Relaxed structures from a DFT study of Al(N(CH3)2)Br2 adsorbed on Al/Sc-terminated Al3Sc(111)

They can include metastable forms and reference structures, such as a clean host or a free molecule. Learned potentials proposed many of the starting structures, and made any amorphous part.

A slab (Al49Br2C2H6NSc16), relaxed in rev-vdW-DF2 with the first 32 atoms held:
76
Lattice="11.5808 0 0 -5.7904 10.0292 0 0 0 25" pbc="T T F"
Sc 0 0 6
Al 2.895 0 6
Sc 5.79 0 6
Al 8.686 0 6
Al -1.448 2.507 6
Al 1.448 2.507 6
Al 4.343 2.507 6
Al 7.238 2.507 6
Sc -2.895 5.015 6
Al 0 5.015 6
Sc 2.895 5.015 6
Al 5.79 5.015 6
Al -4.343 7.522 6
Al -1.448 7.522 6
Al 1.448 7.522 6
Al 4.343 7.522 6
Al 1.448 0.836 8.364
Al 4.343 0.836 8.364
Al 7.238 0.836 8.364
Al 10.133 0.836 8.364
Sc 0 3.343 8.364
Al 2.895 3.343 8.364
Sc 5.79 3.343 8.364
Al 8.686 3.343 8.364
Al -1.448 5.85 8.364
Al 1.448 5.85 8.364
Al 4.343 5.85 8.364
Al 7.238 5.85 8.364
Sc -2.895 8.358 8.364
Al 0 8.358 8.364
Sc 2.895 8.358 8.364
Al 5.79 8.358 8.364
Sc 2.893 1.676 10.705
Sc 8.683 1.679 10.707
Sc -0.001 6.67 10.692
Sc 5.788 6.691 10.692
Al -0.001 1.727 10.775
Al -1.464 4.164 10.761
Al 1.457 4.163 10.764
Al 4.361 4.169 10.826
Al 7.21 4.168 10.83
Al -2.921 6.69 10.751
Al 2.917 6.684 10.751
Al -4.308 9.181 10.766
Al -1.445 9.215 10.777
Al 1.439 9.223 10.768
Al 4.3 9.181 10.771
Al 5.787 1.689 10.851
Sc 0 0.021 13.045
Al -0.011 4.913 13.025
Al -1.542 7.608 12.993
Al 1.54 7.624 12.986
Al 2.845 0.003 13.206
Al 8.722 0.007 13.21
Sc -2.866 5.064 13.216
Sc 2.859 5.068 13.228
Al -4.363 7.579 13.2
Al 4.37 7.57 13.204
Al -1.44 2.523 13.269
Al 1.444 2.513 13.273
Al 7.234 2.545 13.286
Al 4.345 2.555 13.275
Al 5.783 5.031 13.265
Sc 0.001 9.987 13.391
Al -0.005 7.649 15.211
N 0.008 9.434 15.806
Br 1.858 6.194 15.933
Br -1.845 6.216 15.986
H 2.123 9.499 16.048
H -2.106 9.529 16.056
H 4.553 1.005 16.461
H 7.069 0.987 16.458
C -1.19 9.931 16.513
C 1.215 9.914 16.508
H -1.176 9.636 17.579
H 1.201 9.618 17.575

A slab (Al49Br2C2H6NSc16), relaxed in rev-vdW-DF2 with the first 32 atoms held:
76
Lattice="11.5808 0 0 -5.7904 10.0292 0 0 0 25" pbc="T T F"
Sc 0 0 6
Al 2.895 0 6
Sc 5.79 0 6
Al 8.686 0 6
Al -1.448 2.507 6
Al 1.448 2.507 6
Al 4.343 2.507 6
Al 7.238 2.507 6
Sc -2.895 5.015 6
Al 0 5.015 6
Sc 2.895 5.015 6
Al 5.79 5.015 6
Al -4.343 7.522 6
Al -1.448 7.522 6
Al 1.448 7.522 6
Al 4.343 7.522 6
Al 1.448 0.836 8.364
Al 4.343 0.836 8.364
Al 7.238 0.836 8.364
Al 10.133 0.836 8.364
Sc 0 3.343 8.364
Al 2.895 3.343 8.364
Sc 5.79 3.343 8.364
Al 8.686 3.343 8.364
Al -1.448 5.85 8.364
Al 1.448 5.85 8.364
Al 4.343 5.85 8.364
Al 7.238 5.85 8.364
Sc -2.895 8.358 8.364
Al 0 8.358 8.364
Sc 2.895 8.358 8.364
Al 5.79 8.358 8.364
Sc 2.892 1.677 10.723
Sc 8.689 1.675 10.719
Al 1.41 4.163 10.747
Al 4.355 4.159 10.739
Sc 0.003 6.689 10.719
Al 2.897 6.718 10.742
Al -4.326 9.195 10.744
Al -0.001 1.71 10.768
Al 5.791 1.716 10.766
Al -1.436 4.181 10.769
Al 7.236 4.17 10.777
Al -2.903 6.707 10.803
Sc 5.785 6.661 10.777
Al -1.472 9.189 10.77
Al 1.485 9.18 10.768
Al 4.326 9.18 10.757
Sc 2.891 5.029 13.012
Sc 0.014 0.001 13.067
Sc 5.809 0.032 13.053
Al 4.299 7.567 13.146
Al -1.376 2.498 13.186
Al 4.341 2.548 13.203
Al 7.221 2.544 13.169
Sc -2.842 5.035 13.185
Al 0.06 4.972 13.161
Al -4.284 7.563 13.177
Al -1.404 7.61 13.192
Al -2.882 10.022 13.249
Al 1.444 2.521 13.267
Al 1.471 7.559 13.251
Al 2.902 10.024 13.268
Al 5.748 4.936 13.599
Al 7.299 6.388 15.552
N 5.759 5.218 15.674
H 4.417 6.881 15.805
H 6.79 3.376 16.007
Br -2.389 4.965 15.968
H 3.645 5.271 15.98
C 4.545 5.872 16.219
H 5.027 3.312 16.274
C 5.93 3.936 16.398
Br -4.349 8.075 17.123
H 4.616 5.96 17.317
H 6.085 4.119 17.474

A slab (Al49Br2C2H6NSc16), relaxed in rev-vdW-DF2 with the first 32 atoms held:
76
Lattice="11.5808 0 0 -5.7904 10.0292 0 0 0 25" pbc="T T F"
Sc 0 0 6
Al 2.895 0 6
Sc 5.79 0 6
Al 8.686 0 6
Al -1.448 2.507 6
Al 1.448 2.507 6
Al 4.343 2.507 6
Al 7.238 2.507 6
Sc -2.895 5.015 6
Al 0 5.015 6
Sc 2.895 5.015 6
Al 5.79 5.015 6
Al -4.343 7.522 6
Al -1.448 7.522 6
Al 1.448 7.522 6
Al 4.343 7.522 6
Al 1.448 0.836 8.364
Al 4.343 0.836 8.364
Al 7.238 0.836 8.364
Al 10.133 0.836 8.364
Sc 0 3.343 8.364
Al 2.895 3.343 8.364
Sc 5.79 3.343 8.364
Al 8.686 3.343 8.364
Al -1.448 5.85 8.364
Al 1.448 5.85 8.364
Al 4.343 5.85 8.364
Al 7.238 5.85 8.364
Sc -2.895 8.358 8.364
Al 0 8.358 8.364
Sc 2.895 8.358 8.364
Al 5.79 8.358 8.364
Sc 2.902 1.68 10.741
Al 4.361 4.187 10.734
Al 7.218 4.186 10.73
Al -2.898 6.732 10.744
Sc -0.002 6.686 10.722
Sc 5.783 6.693 10.715
Al -0.003 1.706 10.768
Al 5.786 1.703 10.803
Sc 8.667 1.689 10.787
Al -1.42 4.161 10.752
Al 1.423 4.162 10.77
Al 2.89 6.728 10.767
Al -4.325 9.185 10.761
Al -1.47 9.179 10.758
Al 1.444 9.198 10.767
Al 4.303 9.184 10.767
Sc -2.881 5.025 13.007
Sc 2.917 4.995 13.054
Al 5.815 4.961 13.134
Sc 5.779 10.025 13.062
Al 4.368 2.498 13.168
Al -1.371 2.575 13.224
Al -4.336 7.53 13.244
Al -1.517 7.495 13.171
Al 1.514 7.48 13.18
Al 2.888 9.939 13.173
Al -2.952 9.965 13.182
Sc -0.022 9.985 13.154
Al 1.441 2.512 13.26
Al 0.018 5.003 13.266
Al 4.343 7.511 13.271
Al 7.359 2.528 13.608
Al 5.382 1.817 15.542
N 7.179 2.541 15.682
H 8.248 0.709 15.935
H 6.44 4.542 15.872
Br -0.13 9.5 15.956
H 8.214 4.37 16.063
H 9.202 2.189 16.238
C 7.234 3.9 16.276
C 8.21 1.72 16.361
Br 3.926 2.741 17.071
H 7.993 1.639 17.44
H 7.107 3.844 17.37

A slab (Al49Br2C2H6NSc16), relaxed in rev-vdW-DF2 with the first 32 atoms held:
76
Lattice="11.5808 0 0 -5.7904 10.0292 0 0 0 25" pbc="T T F"
Sc 0 0 6
Al 2.895 0 6
Sc 5.79 0 6
Al 8.686 0 6
Al -1.448 2.507 6
Al 1.448 2.507 6
Al 4.343 2.507 6
Al 7.238 2.507 6
Sc -2.895 5.015 6
Al 0 5.015 6
Sc 2.895 5.015 6
Al 5.79 5.015 6
Al -4.343 7.522 6
Al -1.448 7.522 6
Al 1.448 7.522 6
Al 4.343 7.522 6
Al 1.448 0.836 8.364
Al 4.343 0.836 8.364
Al 7.238 0.836 8.364
Al 10.133 0.836 8.364
Sc 0 3.343 8.364
Al 2.895 3.343 8.364
Sc 5.79 3.343 8.364
Al 8.686 3.343 8.364
Al -1.448 5.85 8.364
Al 1.448 5.85 8.364
Al 4.343 5.85 8.364
Al 7.238 5.85 8.364
Sc -2.895 8.358 8.364
Al 0 8.358 8.364
Sc 2.895 8.358 8.364
Al 5.79 8.358 8.364
Sc 2.888 1.678 10.715
Al 5.787 1.718 10.744
Sc 8.683 1.672 10.722
Sc 5.797 6.695 10.741
Al -4.325 9.201 10.734
Al -1.467 9.202 10.729
Al -0.005 1.714 10.767
Al -1.451 4.184 10.768
Al 1.407 4.17 10.768
Al 4.36 4.17 10.761
Al 7.216 4.165 10.758
Al -2.9 6.718 10.803
Sc -0.019 6.704 10.787
Al 2.891 6.721 10.768
Al 1.475 9.176 10.753
Al 4.318 9.177 10.77
Sc 5.804 0.011 13.007
Sc 2.883 5.011 13.062
Sc -5.769 10.01 13.054
Al -2.872 9.977 13.133
Al -1.381 2.465 13.179
Al 4.349 2.516 13.244
Al 7.168 2.481 13.171
Al -0.008 4.925 13.173
Al 5.733 4.95 13.182
Sc 8.663 4.97 13.155
Al -4.318 7.512 13.169
Al 1.523 7.59 13.225
Al 1.447 2.497 13.27
Al 4.335 7.527 13.26
Al 2.913 10.018 13.266
Al -1.328 7.543 13.608
Al -3.305 6.832 15.543
N -1.509 7.56 15.681
H -0.434 5.731 15.937
H -2.253 9.558 15.866
Br 8.561 4.486 15.956
H -0.479 9.391 16.058
H 0.514 7.215 16.241
C -1.458 8.919 16.272
C -0.477 6.743 16.363
Br 6.821 7.751 17.077
H -0.696 6.66 17.441
H -1.586 8.866 17.367

A slab (Al49Br2C2H6NSc16), relaxed in rev-vdW-DF2 with the first 32 atoms held:
76
Lattice="11.5808 0 0 -5.7904 10.0292 0 0 0 25" pbc="T T F"
Sc 0 0 6
Al 2.895 0 6
Sc 5.79 0 6
Al 8.686 0 6
Al -1.448 2.507 6
Al 1.448 2.507 6
Al 4.343 2.507 6
Al 7.238 2.507 6
Sc -2.895 5.015 6
Al 0 5.015 6
Sc 2.895 5.015 6
Al 5.79 5.015 6
Al -4.343 7.522 6
Al -1.448 7.522 6
Al 1.448 7.522 6
Al 4.343 7.522 6
Al 1.448 0.836 8.364
Al 4.343 0.836 8.364
Al 7.238 0.836 8.364
Al 10.133 0.836 8.364
Sc 0 3.343 8.364
Al 2.895 3.343 8.364
Sc 5.79 3.343 8.364
Al 8.686 3.343 8.364
Al -1.448 5.85 8.364
Al 1.448 5.85 8.364
Al 4.343 5.85 8.364
Al 7.238 5.85 8.364
Sc -2.895 8.358 8.364
Al 0 8.358 8.364
Sc 2.895 8.358 8.364
Al 5.79 8.358 8.364
Al -0.013 1.694 10.748
Sc 2.906 1.662 10.724
Sc 8.691 1.679 10.695
Al 4.325 4.214 10.744
Sc -0.009 6.687 10.703
Sc 5.779 6.698 10.713
Al -4.348 9.181 10.742
Al 5.809 1.684 10.766
Al -1.417 4.166 10.768
Al 1.438 4.174 10.828
Al 7.202 4.167 10.765
Al -2.901 6.737 10.774
Al 2.878 6.704 10.821
Al -1.456 9.178 10.775
Al 1.447 9.195 10.805
Al 4.29 9.174 10.779
Al 4.391 2.62 13.025
Sc -2.896 5.028 13.049
Sc 11.548 -0.001 13.067
Al -2.998 9.952 13.101
Sc 5.725 0.059 13.202
Al -1.445 2.535 13.235
Al 1.395 2.483 13.155
Al 7.265 2.551 13.188
Al -0.052 5.005 13.196
Al 5.823 4.994 13.159
Al 1.429 7.584 13.224
Al 4.308 7.572 13.237
Al 8.649 0.01 13.252
Al -1.473 7.532 13.258
Al 7.223 7.534 13.274
Sc 2.895 5.009 13.351
Al 2.617 2.892 15.436
Br 4.587 1.25 15.657
N 3.073 4.72 15.697
H 5.172 4.388 15.89
H 1.034 5.274 16.019
H 4.647 6.061 16.222
C 4.375 4.996 16.34
H 2.221 6.578 16.296
C 2.035 5.496 16.416
Br 1.244 2.087 17.115
H 4.337 4.77 17.423
H 2.035 5.256 17.495
